Relaxed structures from a DFT study of an adlayer of (CH3)3CN on N-terminated ε-TaN(10-11)

They can include metastable forms and reference structures, such as a clean host or a free molecule. Learned potentials proposed many of the starting structures, and made any amorphous part.

A slab (C28H63N91Ta84), relaxed in rev-vdW-DF2 with the first 98 atoms held:
266
Lattice="14.9646 0 0 -5.2147 13.088 0 0 0 27.5" pbc="T T F"
N 11.251 1.442 6
N 1.955 3.312 6
N 7.623 5.182 6
N -1.673 7.051 6
N 3.996 8.921 6
N 9.664 10.791 6
N 0.368 12.661 6
Ta 7.607 0.112 6.553
Ta 13.276 1.981 6.553
Ta 3.98 3.851 6.553
Ta 9.648 5.721 6.553
Ta 0.352 7.59 6.553
Ta 6.02 9.46 6.553
Ta -3.276 11.33 6.553
N 3.023 0.073 6.961
Ta 1.599 1.541 6.961
N 8.692 1.943 6.961
Ta 7.267 3.411 6.961
N -0.604 3.812 6.961
Ta -2.029 5.281 6.961
N 5.064 5.682 6.961
Ta 3.64 7.15 6.961
N 10.732 7.552 6.961
Ta 9.308 9.02 6.961
N 1.436 9.422 6.961
Ta 0.012 10.89 6.961
N 7.105 11.291 6.961
Ta 5.68 12.76 6.961
Ta 4.886 1.101 7.369
Ta 10.555 2.971 7.369
Ta 1.259 4.841 7.369
Ta 6.927 6.711 7.369
Ta -2.369 8.58 7.369
Ta 3.3 10.45 7.369
Ta 8.968 12.32 7.369
N -0.182 1.239 7.922
N 5.487 3.109 7.922
N 11.155 4.979 7.922
N 1.859 6.848 7.922
N 7.527 8.718 7.922
N -1.769 10.588 7.922
N 3.9 12.457 7.922
N 6.716 0.673 8.447
N 12.385 2.542 8.447
N 3.089 4.412 8.447
N 8.757 6.282 8.447
N -0.539 8.151 8.447
N 5.129 10.021 8.447
N -4.167 11.891 8.447
Ta 8.741 1.212 9
Ta -0.555 3.081 9
Ta 5.113 4.951 9
Ta 10.782 6.821 9
Ta 1.486 8.69 9
Ta 7.154 10.56 9
Ta -2.142 12.43 9
Ta 12.029 0.772 9.408
N 4.157 1.173 9.408
Ta 2.733 2.641 9.408
N 9.826 3.043 9.408
Ta 8.401 4.511 9.408
N 0.529 4.912 9.408
Ta -0.895 6.381 9.408
N 6.198 6.782 9.408
Ta 4.773 8.251 9.408
N -3.098 8.652 9.408
Ta 10.442 10.12 9.408
N 2.57 10.521 9.408
Ta 1.146 11.99 9.408
N 8.239 12.391 9.408
Ta 0.352 0.332 9.816
Ta 6.02 2.201 9.816
Ta 11.689 4.071 9.816
Ta 2.393 5.941 9.816
Ta 8.061 7.811 9.816
Ta -1.235 9.68 9.816
Ta 4.433 11.55 9.816
N 10.248 0.469 10.369
N 0.952 2.339 10.369
N 6.62 4.209 10.369
N 12.289 6.078 10.369
N 2.993 7.948 10.369
N 8.661 9.818 10.369
N -0.635 11.688 10.369
N 7.85 1.772 10.894
N -1.446 3.642 10.894
N 4.223 5.512 10.894
N 9.891 7.382 10.894
N 0.595 9.251 10.894
N 6.263 11.121 10.894
N -3.033 12.991 10.894
Ta 4.206 0.442 11.447
Ta 9.875 2.312 11.447
Ta 0.579 4.181 11.447
Ta 6.247 6.051 11.447
Ta -3.049 7.921 11.447
Ta 2.619 9.79 11.447
Ta 8.288 11.66 11.447
Ta 7.497 -0.001 11.855
N 14.59 0.405 11.865
Ta 13.166 1.869 11.855
N 5.294 2.275 11.865
Ta 3.87 3.738 11.854
N 10.963 4.145 11.864
Ta 9.538 5.608 11.855
N 1.666 6.015 11.864
Ta 0.242 7.478 11.855
N 7.335 7.884 11.865
Ta 5.911 9.347 11.855
N -1.961 9.754 11.865
Ta -3.385 11.217 11.855
N 3.707 11.624 11.864
Ta 1.478 1.439 12.276
Ta 7.147 3.309 12.277
Ta 12.815 5.179 12.277
Ta 3.519 7.048 12.276
Ta 9.187 8.918 12.277
Ta -0.109 10.788 12.277
Ta 5.56 12.658 12.276
N 11.383 1.579 12.79
N 2.087 3.449 12.79
N 7.755 5.318 12.791
N -1.541 7.188 12.791
N 4.127 9.058 12.79
N 9.796 10.927 12.791
N 0.499 12.797 12.791
N 3.327 0.971 13.296
N 8.996 2.84 13.297
N -0.3 4.71 13.297
N 5.367 6.58 13.296
N 11.036 8.45 13.296
N 1.741 10.319 13.297
N 7.409 12.189 13.296
Ta 5.426 1.519 13.926
Ta 11.096 3.389 13.925
Ta 1.799 5.259 13.925
Ta 7.467 7.128 13.926
Ta -1.829 8.998 13.925
Ta 3.841 10.868 13.924
Ta 9.508 12.737 13.925
N 0.737 1.561 14.31
N 6.405 3.431 14.31
N 12.074 5.301 14.31
N 2.778 7.17 14.31
N 8.446 9.04 14.31
N -0.851 10.91 14.31
N 4.819 12.78 14.309
Ta 8.601 1.103 14.365
Ta -0.694 2.973 14.366
Ta 4.974 4.843 14.366
Ta 10.642 6.712 14.365
Ta 1.346 8.582 14.365
Ta 7.015 10.452 14.366
Ta -2.281 12.322 14.365
Ta 11.997 0.595 14.674
Ta 2.7 2.465 14.673
Ta 8.37 4.332 14.675
Ta -0.927 6.203 14.675
Ta 4.741 8.074 14.673
Ta 10.41 9.943 14.674
Ta 1.114 11.811 14.676
N 6.831 0.63 15.185
N 12.498 2.501 15.186
N 3.203 4.371 15.185
N 8.872 6.24 15.185
N -0.425 8.109 15.186
N 5.243 9.98 15.186
N -4.052 11.85 15.185
N 3.386 0.928 15.811
N 9.041 2.796 15.817
N -0.255 4.666 15.816
N 5.426 6.537 15.811
N 11.09 8.406 15.813
N 1.783 10.275 15.818
N 7.462 12.145 15.813
H 9.831 0.444 16.938
H 11.24 1.577 16.889
H 0.537 2.314 16.935
H 1.945 3.448 16.886
H 6.251 4.204 16.936
H 7.643 5.358 16.903
H 11.898 6.064 16.939
H -1.667 7.208 16.898
H 2.566 7.919 16.936
H 3.978 9.047 16.885
H 8.272 9.805 16.935
H 9.671 10.951 16.896
H -1.005 11.683 16.938
H 0.387 12.837 16.905
C 3.673 0.677 17.241
C 9.33 2.535 17.244
C 0.035 4.405 17.243
C 5.715 6.286 17.241
C 11.378 8.151 17.242
C 2.073 10.011 17.244
C 7.75 11.89 17.242
H 14.54 0.282 17.318
H 5.233 2.174 17.314
H 10.917 4.003 17.319
H 1.624 5.869 17.32
H 7.277 7.78 17.314
H -2.016 9.636 17.314
H 3.666 11.471 17.321
C 10.278 1.349 17.379
C 0.984 3.219 17.376
C 6.681 5.115 17.384
C -2.629 6.973 17.382
C 3.017 8.822 17.376
C 8.709 10.713 17.38
C -0.575 12.594 17.385
H 7.561 1.295 17.495
H 13.231 3.164 17.495
H 3.973 5.01 17.5
H 9.624 6.891 17.497
H 0.298 8.779 17.493
H 5.998 10.629 17.496
H -3.283 12.488 17.499
C 13.623 0.034 17.875
H 12.958 0.906 17.856
C 4.322 1.914 17.874
H 3.647 2.779 17.862
C 10.001 3.76 17.878
H 9.341 4.637 17.864
C 0.706 5.63 17.877
H 0.049 6.508 17.859
C 6.365 7.523 17.873
H 5.692 8.389 17.858
C -2.928 9.383 17.875
H -3.597 10.252 17.864
C 2.747 11.234 17.879
H 2.092 12.114 17.863
C 2.397 0.262 17.995
H 1.661 1.065 18.038
C 8.052 2.136 18.003
C -1.242 4.005 18.004
C 4.44 5.872 17.996
H 3.704 6.675 18.04
C 10.101 7.744 17.999
C 0.794 9.616 18.005
C 6.474 11.482 17.998
H 7.336 2.955 18.072
H 13.006 4.824 18.073
H 9.373 8.554 18.052
H 0.082 10.438 18.078
H 5.746 12.292 18.053
H 10.49 1.143 18.439
H 1.197 3.011 18.436
H 6.884 4.909 18.446
H -2.422 6.769 18.444
H 3.231 8.615 18.436
H 8.916 10.506 18.441
H -0.373 12.389 18.448
H 4.607 1.716 18.92
H 10.28 3.557 18.925
H 0.982 5.428 18.925
H 6.648 7.326 18.92
H -2.644 9.182 18.921
H 3.023 11.029 18.927
H 8.686 12.923 18.923
H 8.315 1.827 19.028
H -0.978 3.696 19.028
H 4.7 5.589 19.029
H 10.362 7.45 19.029
H 1.058 9.3 19.027
H 6.736 11.188 19.028
H -2.558 13.069 19.029

A slab (C28H63N91Ta84), relaxed in rev-vdW-DF2 with the first 98 atoms held:
266
Lattice="14.9646 0 0 -5.2147 13.088 0 0 0 27.5" pbc="T T F"
N 11.251 1.442 6
N 1.955 3.312 6
N 7.623 5.182 6
N -1.673 7.051 6
N 3.996 8.921 6
N 9.664 10.791 6
N 0.368 12.661 6
Ta 7.607 0.112 6.553
Ta 13.276 1.981 6.553
Ta 3.98 3.851 6.553
Ta 9.648 5.721 6.553
Ta 0.352 7.59 6.553
Ta 6.02 9.46 6.553
Ta -3.276 11.33 6.553
N 3.023 0.073 6.961
Ta 1.599 1.541 6.961
N 8.692 1.943 6.961
Ta 7.267 3.411 6.961
N -0.604 3.812 6.961
Ta -2.029 5.281 6.961
N 5.064 5.682 6.961
Ta 3.64 7.15 6.961
N 10.732 7.552 6.961
Ta 9.308 9.02 6.961
N 1.436 9.422 6.961
Ta 0.012 10.89 6.961
N 7.105 11.291 6.961
Ta 5.68 12.76 6.961
Ta 4.886 1.101 7.369
Ta 10.555 2.971 7.369
Ta 1.259 4.841 7.369
Ta 6.927 6.711 7.369
Ta -2.369 8.58 7.369
Ta 3.3 10.45 7.369
Ta 8.968 12.32 7.369
N -0.182 1.239 7.922
N 5.487 3.109 7.922
N 11.155 4.979 7.922
N 1.859 6.848 7.922
N 7.527 8.718 7.922
N -1.769 10.588 7.922
N 3.9 12.457 7.922
N 6.716 0.673 8.447
N 12.385 2.542 8.447
N 3.089 4.412 8.447
N 8.757 6.282 8.447
N -0.539 8.151 8.447
N 5.129 10.021 8.447
N -4.167 11.891 8.447
Ta 8.741 1.212 9
Ta -0.555 3.081 9
Ta 5.113 4.951 9
Ta 10.782 6.821 9
Ta 1.486 8.69 9
Ta 7.154 10.56 9
Ta -2.142 12.43 9
Ta 12.029 0.772 9.408
N 4.157 1.173 9.408
Ta 2.733 2.641 9.408
N 9.826 3.043 9.408
Ta 8.401 4.511 9.408
N 0.529 4.912 9.408
Ta -0.895 6.381 9.408
N 6.198 6.782 9.408
Ta 4.773 8.251 9.408
N -3.098 8.652 9.408
Ta 10.442 10.12 9.408
N 2.57 10.521 9.408
Ta 1.146 11.99 9.408
N 8.239 12.391 9.408
Ta 0.352 0.332 9.816
Ta 6.02 2.201 9.816
Ta 11.689 4.071 9.816
Ta 2.393 5.941 9.816
Ta 8.061 7.811 9.816
Ta -1.235 9.68 9.816
Ta 4.433 11.55 9.816
N 10.248 0.469 10.369
N 0.952 2.339 10.369
N 6.62 4.209 10.369
N 12.289 6.078 10.369
N 2.993 7.948 10.369
N 8.661 9.818 10.369
N -0.635 11.688 10.369
N 7.85 1.772 10.894
N -1.446 3.642 10.894
N 4.223 5.512 10.894
N 9.891 7.382 10.894
N 0.595 9.251 10.894
N 6.263 11.121 10.894
N -3.033 12.991 10.894
Ta 4.206 0.442 11.447
Ta 9.875 2.312 11.447
Ta 0.579 4.181 11.447
Ta 6.247 6.051 11.447
Ta -3.049 7.921 11.447
Ta 2.619 9.79 11.447
Ta 8.288 11.66 11.447
Ta 9.548 5.607 11.849
N 14.589 0.407 11.865
Ta 13.162 1.868 11.856
N 5.289 2.28 11.856
Ta 3.868 3.744 11.861
N 10.967 4.139 11.869
N 1.67 6.014 11.869
Ta 0.244 7.476 11.854
N 7.327 7.892 11.856
Ta 5.899 9.349 11.858
N -1.962 9.753 11.862
Ta -3.384 11.219 11.857
N 3.712 11.618 11.875
Ta 2.29 13.085 11.854
Ta 1.48 1.442 12.28
Ta 7.143 3.31 12.267
Ta 12.815 5.173 12.276
Ta 3.524 7.049 12.288
Ta 9.186 8.923 12.273
Ta -0.111 10.786 12.27
Ta 5.558 12.651 12.28
N 11.378 1.574 12.794
N 2.081 3.448 12.796
N 7.76 5.322 12.771
N -1.539 7.185 12.79
N 4.121 9.052 12.805
N 9.795 10.929 12.79
N 0.504 12.801 12.78
N 3.338 0.97 13.312
N 8.987 2.837 13.277
N -0.309 4.707 13.29
N 5.383 6.565 13.333
N 11.039 8.454 13.292
N 1.731 10.323 13.281
N 7.407 12.177 13.301
Ta 5.446 1.534 13.911
Ta 11.079 3.373 13.935
Ta 1.787 5.252 13.934
Ta 7.497 7.142 13.906
Ta -1.831 8.997 13.922
Ta 3.823 10.849 13.949
Ta 9.507 12.74 13.922
N 0.724 1.563 14.305
N 6.418 3.436 14.303
N 12.081 5.286 14.317
N 2.769 7.164 14.318
N 8.45 9.051 14.31
N -0.847 10.911 14.299
N 4.808 12.767 14.314
Ta 8.616 1.117 14.37
Ta -0.71 2.97 14.367
Ta 4.96 4.824 14.381
Ta 10.673 6.719 14.361
Ta 1.349 8.591 14.362
Ta 6.992 10.438 14.374
Ta -2.286 12.316 14.365
Ta 8.375 4.371 14.63
Ta 1.101 11.851 14.641
Ta 11.995 0.581 14.677
Ta 2.695 2.433 14.703
Ta -0.928 6.209 14.665
Ta 4.749 8.014 14.74
Ta 10.414 9.947 14.672
N 6.835 0.651 15.191
N 12.495 2.482 15.197
N 3.173 4.361 15.178
N 8.892 6.249 15.16
N -0.414 8.115 15.177
N 5.229 9.95 15.197
N -4.069 11.845 15.189
N 9.156 2.853 15.746
N 1.912 10.305 15.733
N -0.15 4.667 15.775
N 11.097 8.411 15.812
N 7.421 12.133 15.826
N 3.212 0.925 15.896
N 5.255 6.576 15.988
H 5.814 4.016 16.743
H -1.425 11.512 16.81
H 0.057 12.54 16.799
H 0.717 2.368 16.928
H 2.103 3.527 16.946
H 11.906 6.063 16.929
H -1.662 7.213 16.907
H 11.086 1.348 16.95
H 2.934 8.2 17.02
H 8.22 9.817 16.987
H 9.613 10.961 16.97
H 9.488 0.534 17.084
H 11.235 3.852 17.13
H 7.708 5.896 17.074
C 9.412 2.693 17.193
C 0.158 4.448 17.211
H 1.705 5.965 17.221
C 11.376 8.147 17.241
H 4.152 9.499 17.235
C 2.088 10.178 17.201
H 14.401 0.363 17.322
C 3.46 0.517 17.293
H 3.48 11.81 17.317
C 7.678 11.898 17.262
C -0.904 12.344 17.307
C 1.125 3.283 17.386
H 4.198 4.432 17.372
C 5.55 6.111 17.369
C -2.628 6.97 17.382
H -1.999 9.591 17.372
H -0.088 10.164 17.42
C 8.643 10.731 17.439
H -3.657 12.559 17.409
C 10.105 1.366 17.455
H 5.154 1.844 17.53
H 7.386 1.958 17.502
C 5.271 4.616 17.496
H 9.612 6.908 17.462
C 3.154 9.153 17.532
H 13.421 3.14 17.556
H 9.78 4.804 17.552
H 7.193 7.504 17.586
H 0.666 8.591 17.627
H 6.005 10.546 17.58
C 10.292 3.84 17.692
C 7.003 6.428 17.722
H 1.816 12.323 17.683
C 0.807 5.704 17.805
H 0.118 6.558 17.785
C 0.786 9.663 17.833
H -3.59 10.254 17.836
C 2.544 11.511 17.81
C 13.513 0.063 17.896
H 12.809 0.905 17.904
C 8.077 2.691 17.947
H 7.62 3.685 17.9
C -2.941 9.37 17.892
H 5.598 12.244 17.87
C 2.152 0.157 18.025
C -1.109 4.054 17.985
H -1.869 4.834 17.957
C 10.092 7.746 17.98
H 9.373 8.565 18.032
C 6.382 11.494 17.987
C 4.218 1.604 18.055
H 3.62 2.517 18.145
H 1.549 1.038 18.251
H 3.626 6.653 18.263
H -0.677 12.029 18.337
H -2.429 6.757 18.444
C 4.697 6.784 18.45
H 10.283 1.206 18.53
H 1.287 3.078 18.456
H 5.581 4.242 18.484
H 4.937 7.849 18.531
H 8.824 10.53 18.507
H 3.152 8.954 18.613
H 10.523 3.725 18.764
H 7.209 6.164 18.772
H 1.109 5.532 18.851
H 0.805 9.809 18.926
H 2.748 11.395 18.887
H 8.608 12.954 18.935
H 8.233 2.435 19.008
H -0.853 3.86 19.04
H 10.336 7.437 19.009
H -2.71 9.176 18.952
H -2.82 12.749 18.979
H 4.468 1.258 19.072
H 6.584 11.365 19.062
H 4.931 6.315 19.419

A slab (C32H72N92Ta84), relaxed in rev-vdW-DF2 with the first 98 atoms held:
280
Lattice="14.9646 0 0 -5.2147 13.088 0 0 0 27.5" pbc="T T F"
N 11.251 1.442 6
N 1.955 3.312 6
N 7.623 5.182 6
N -1.673 7.051 6
N 3.996 8.921 6
N 9.664 10.791 6
N 0.368 12.661 6
Ta 7.607 0.112 6.553
Ta 13.276 1.981 6.553
Ta 3.98 3.851 6.553
Ta 9.648 5.721 6.553
Ta 0.352 7.59 6.553
Ta 6.02 9.46 6.553
Ta -3.276 11.33 6.553
N 3.023 0.073 6.961
Ta 1.599 1.541 6.961
N 8.692 1.943 6.961
Ta 7.267 3.411 6.961
N -0.604 3.812 6.961
Ta -2.029 5.281 6.961
N 5.064 5.682 6.961
Ta 3.64 7.15 6.961
N 10.732 7.552 6.961
Ta 9.308 9.02 6.961
N 1.436 9.422 6.961
Ta 0.012 10.89 6.961
N 7.105 11.291 6.961
Ta 5.68 12.76 6.961
Ta 4.886 1.101 7.369
Ta 10.555 2.971 7.369
Ta 1.259 4.841 7.369
Ta 6.927 6.711 7.369
Ta -2.369 8.58 7.369
Ta 3.3 10.45 7.369
Ta 8.968 12.32 7.369
N -0.182 1.239 7.922
N 5.487 3.109 7.922
N 11.155 4.979 7.922
N 1.859 6.848 7.922
N 7.527 8.718 7.922
N -1.769 10.588 7.922
N 3.9 12.457 7.922
N 6.716 0.673 8.447
N 12.385 2.542 8.447
N 3.089 4.412 8.447
N 8.757 6.282 8.447
N -0.539 8.151 8.447
N 5.129 10.021 8.447
N -4.167 11.891 8.447
Ta 8.741 1.212 9
Ta -0.555 3.081 9
Ta 5.113 4.951 9
Ta 10.782 6.821 9
Ta 1.486 8.69 9
Ta 7.154 10.56 9
Ta -2.142 12.43 9
Ta 12.029 0.772 9.408
N 4.157 1.173 9.408
Ta 2.733 2.641 9.408
N 9.826 3.043 9.408
Ta 8.401 4.511 9.408
N 0.529 4.912 9.408
Ta -0.895 6.381 9.408
N 6.198 6.782 9.408
Ta 4.773 8.251 9.408
N -3.098 8.652 9.408
Ta 10.442 10.12 9.408
N 2.57 10.521 9.408
Ta 1.146 11.99 9.408
N 8.239 12.391 9.408
Ta 0.352 0.332 9.816
Ta 6.02 2.201 9.816
Ta 11.689 4.071 9.816
Ta 2.393 5.941 9.816
Ta 8.061 7.811 9.816
Ta -1.235 9.68 9.816
Ta 4.433 11.55 9.816
N 10.248 0.469 10.369
N 0.952 2.339 10.369
N 6.62 4.209 10.369
N 12.289 6.078 10.369
N 2.993 7.948 10.369
N 8.661 9.818 10.369
N -0.635 11.688 10.369
N 7.85 1.772 10.894
N -1.446 3.642 10.894
N 4.223 5.512 10.894
N 9.891 7.382 10.894
N 0.595 9.251 10.894
N 6.263 11.121 10.894
N -3.033 12.991 10.894
Ta 4.206 0.442 11.447
Ta 9.875 2.312 11.447
Ta 0.579 4.181 11.447
Ta 6.247 6.051 11.447
Ta -3.049 7.921 11.447
Ta 2.619 9.79 11.447
Ta 8.288 11.66 11.447
N 14.585 0.408 11.842
Ta 3.88 3.735 11.844
N 1.663 6.015 11.838
Ta 0.235 7.48 11.847
Ta 2.259 13.08 11.83
Ta 13.16 1.875 11.858
N 5.298 2.273 11.867
N 10.97 4.139 11.867
Ta 9.538 5.612 11.881
N 7.348 7.882 11.875
Ta 5.921 9.354 11.863
N -1.955 9.747 11.884
Ta -3.37 11.215 11.86
N 3.693 11.627 11.85
Ta 1.474 1.438 12.256
Ta 7.145 3.314 12.285
Ta 12.84 5.178 12.265
Ta 3.525 7.05 12.262
Ta 9.198 8.921 12.293
Ta -0.099 10.782 12.291
Ta 5.557 12.66 12.265
N 11.364 1.573 12.785
N 2.092 3.443 12.762
N 7.757 5.306 12.846
N -1.554 7.186 12.793
N 4.128 9.06 12.789
N 9.807 10.931 12.772
N 0.487 12.792 12.786
N 3.311 0.97 13.28
N 8.984 2.842 13.295
N 5.379 6.578 13.302
N 7.417 12.186 13.311
N -0.279 4.681 13.356
N 11.037 8.419 13.365
N 1.753 10.282 13.376
Ta 5.397 1.519 13.937
Ta 11.077 3.386 13.924
Ta 1.839 5.271 13.884
Ta 7.413 7.188 13.913
Ta 3.871 10.885 13.917
Ta 9.516 12.769 13.889
Ta -1.861 8.984 14.02
N 12.103 5.213 14.239
Ta 10.671 6.608 14.246
Ta 8.553 1.072 14.327
N 0.74 1.572 14.294
Ta -0.751 2.905 14.296
N 6.411 3.432 14.346
N 2.783 7.132 14.262
Ta 1.292 8.468 14.251
N 8.456 9.054 14.333
N -0.826 10.893 14.285
N 4.826 12.771 14.281
Ta 4.979 4.85 14.387
Ta 7.03 10.461 14.393
Ta -2.232 12.347 14.383
Ta 2.666 2.499 14.625
Ta 11.989 0.558 14.686
Ta 4.743 8.108 14.656
Ta 10.412 10.062 14.668
Ta 8.41 4.311 14.771
Ta -0.943 6.142 14.768
Ta 1.143 11.786 14.794
N 6.786 0.663 15.136
N 3.181 4.375 15.149
N -4.046 11.96 15.143
N 12.462 2.467 15.173
N 8.856 6.346 15.213
N -0.4 8.073 15.172
N 5.229 9.992 15.191
N 3.617 1.039 15.727
N 9.092 2.538 15.712
N 5.217 6.485 15.825
N -3.133 9.231 15.809
N 7.321 12.264 15.948
N -0.63 5.071 16.267
N 8.74 5.492 16.401
N 1.672 10.935 16.367
H 11.235 6.928 16.471
H -1.936 11.523 16.527
H 11.271 5.12 16.617
H -0.65 10.276 16.63
H 9.782 0.067 16.792
H 2.376 8.403 16.756
H 8.955 10.278 16.779
H 0.392 2.617 16.898
H 1.626 3.92 16.923
H 9.178 8.116 16.888
H 4.957 2.919 16.974
H 2.866 6.538 17.004
H 9.721 12.822 17.017
H 8.024 0.25 17.061
C 9.139 2.14 17.142
C 10.989 6.054 17.12
H 7.25 9.895 17.148
H 4.171 10.477 17.099
C -1.572 10.643 17.088
C 3.842 1.1 17.207
C -2.648 9.592 17.177
H -0.113 12.387 17.214
C 9.012 0.631 17.341
H 11.272 1.895 17.289
C 5.034 6.449 17.302
H -1.502 7.727 17.284
C 7.73 11.984 17.333
H 7.026 2.374 17.364
H 0.735 8.619 17.407
H 4.571 8.558 17.436
C 8.11 10.517 17.445
H 5.974 0.795 17.46
H 1.689 1.166 17.518
H 12.999 3.126 17.531
H 3.285 3.183 17.525
C 0.769 3.492 17.459
H 10.761 3.556 17.479
H 3.46 4.969 17.521
C 9.518 6.061 17.529
C 4.156 2.532 17.619
C -0.329 4.543 17.585
H 5.813 4.455 17.59
C 3.596 6.042 17.65
H 6.296 8.194 17.555
C 1.794 8.838 17.587
C 2.048 10.342 17.646
H -4.146 11.113 17.622
C 5.035 0.281 17.683
H 13.738 0.878 17.68
C 10.491 2.53 17.727
C 8.88 12.925 17.715
H 7.92 3.838 17.774
H 7.007 5.735 17.752
C 9.045 7.491 17.779
C 5.296 7.848 17.846
C 2.563 0.658 17.934
C 7.932 2.755 17.852
H -2.829 12.673 17.852
C 5.975 5.467 17.972
H 0.987 6.218 18.035
H 11.658 6.181 17.976
C -2.032 8.414 17.953
C 3.52 10.626 17.968
H 7.987 7.499 18.065
C -3.743 10.195 18.062
H -1.37 11.017 18.097
H 5.719 11.599 18.066
C -1.535 3.849 18.233
H 10.409 9.491 18.225
H 3.619 11.656 18.306
C 6.588 12.206 18.332
H 11.512 0.172 18.375
H 9.165 0.426 18.412
H 1.093 3.14 18.45
H 12.655 4.566 18.526
C 0.164 5.67 18.506
H -2.795 7.873 18.524
H 2.113 8.343 18.517
H 8.397 10.235 18.468
H 9.614 7.916 18.614
H 4.504 2.57 18.664
H 3.386 6.297 18.701
H -0.647 6.377 18.722
H -1.305 8.799 18.686
H 9.236 12.717 18.738
H 4.96 0.141 18.772
H 10.512 2.394 18.821
H 3.849 9.982 18.797
H 7.902 2.468 18.917
H 9.7 4.326 18.922
C 9.361 5.358 18.896
H 5.214 7.882 18.945
H 0.229 10.677 18.878
C 1.301 10.888 18.886
H 2.638 0.909 19.005
H -3.316 10.447 19.048
H 1.462 11.966 19
H -1.208 3.318 19.142
H 5.809 5.453 19.062
H 8.329 5.402 19.262
H 6.927 11.905 19.337
H 0.518 5.252 19.462
H 9.983 5.925 19.607
H 1.73 10.391 19.769
